Relaxed crystal structures

TlSeO2F (P21/m), relaxed in vdW-DF-cx:
{"group": "P2_1/m", "cell": {"a": 4.572, "b": 6.17, "c": 7.245, "beta": 106.52}, "sites": [["Tl", "2e", 0.1812, 0.25, 0.3319], ["Se", "2e", 0.4021, 0.25, 0.8535], ["O", "4f", 0.329, 0.0332, 0.71], ["F", "2e", 0.8376, 0.25, 0.9037]]}

TlF (Pbcm), relaxed in vdW-DF-cx:
{"group": "Pbcm", "cell": {"a": 6.03, "b": 5.424, "c": 5.146}, "sites": [["Tl", "4d", 0.2603, 0.0126, 0.25], ["F", "4d", 0.8548, 0.0603, 0.25]]}

Tl2SrF4 (I4/mmm), relaxed in vdW-DF-cx:
{"group": "I4/mmm", "cell": {"a": 4.163, "c": 15.944}, "sites": [["Sr", "2a", 0, 0, 0], ["F", "8g", 0, 0.5, 0.0892], ["Tl", "4e", 0, 0, 0.3213]]}

Tl4OF2 (I-42m), relaxed in vdW-DF-cx:
{"group": "I-42m", "cell": {"a": 6.136, "c": 9.253}, "sites": [["Tl", "8i", 0.2208, 0.2208, 0.1434], ["O", "2a", 0, 0, 0], ["F", "4c", 0, 0.5, 0]]}

TlLaOF2 (P4/nmm), relaxed in vdW-DF-cx:
{"group": "P4/nmm", "origin": 1, "cell": {"a": 4.082, "c": 11.044}, "sites": [["O", "2a", 0, 0, 0], ["La", "2c", 0, 0.5, 0.1124], ["F", "4f", 0, 0, 0.2606], ["Tl", "2c", 0, 0.5, 0.6072]]}

TlAcOF2 (P4/nmm), relaxed in vdW-DF-cx:
{"group": "P4/nmm", "origin": 1, "cell": {"a": 4.215, "c": 10.952}, "sites": [["O", "2a", 0, 0, 0], ["Ac", "2c", 0, 0.5, 0.1189], ["F", "4f", 0, 0, 0.2728], ["Tl", "2c", 0, 0.5, 0.5989]]}

TlBiOF2 (P4/nmm), relaxed in vdW-DF-cx:
{"group": "P4/nmm", "origin": 1, "cell": {"a": 4.017, "c": 11.133}, "sites": [["O", "2a", 0, 0, 0], ["Bi", "2c", 0, 0.5, 0.1107], ["F", "4f", 0, 0, 0.2568], ["Tl", "2c", 0, 0.5, 0.6098]]}

TlLaOF2 (R-3m), relaxed in vdW-DF-cx:
{"group": "R-3m", "cell": {"a": 4.061, "c": 39.876}, "sites": [["La", "6c", 0, 0, 0.2958], ["O", "6c", 0, 0, 0.3552], ["F", "6c", 0, 0, 0.064], ["F", "6c", 0, 0, 0.2302], ["Tl", "6c", 0, 0, 0.1265]]}

TlLaOF2 (P4/nmm), relaxed in vdW-DF-cx:
{"group": "P4/nmm", "origin": 1, "cell": {"a": 3.862, "c": 12.051}, "sites": [["O", "2a", 0, 0, 0], ["La", "2c", 0, 0.5, 0.1075], ["F", "2c", 0, 0.5, 0.8136], ["F", "2c", 0, 0.5, 0.3184], ["Tl", "2c", 0, 0.5, 0.6176]]}
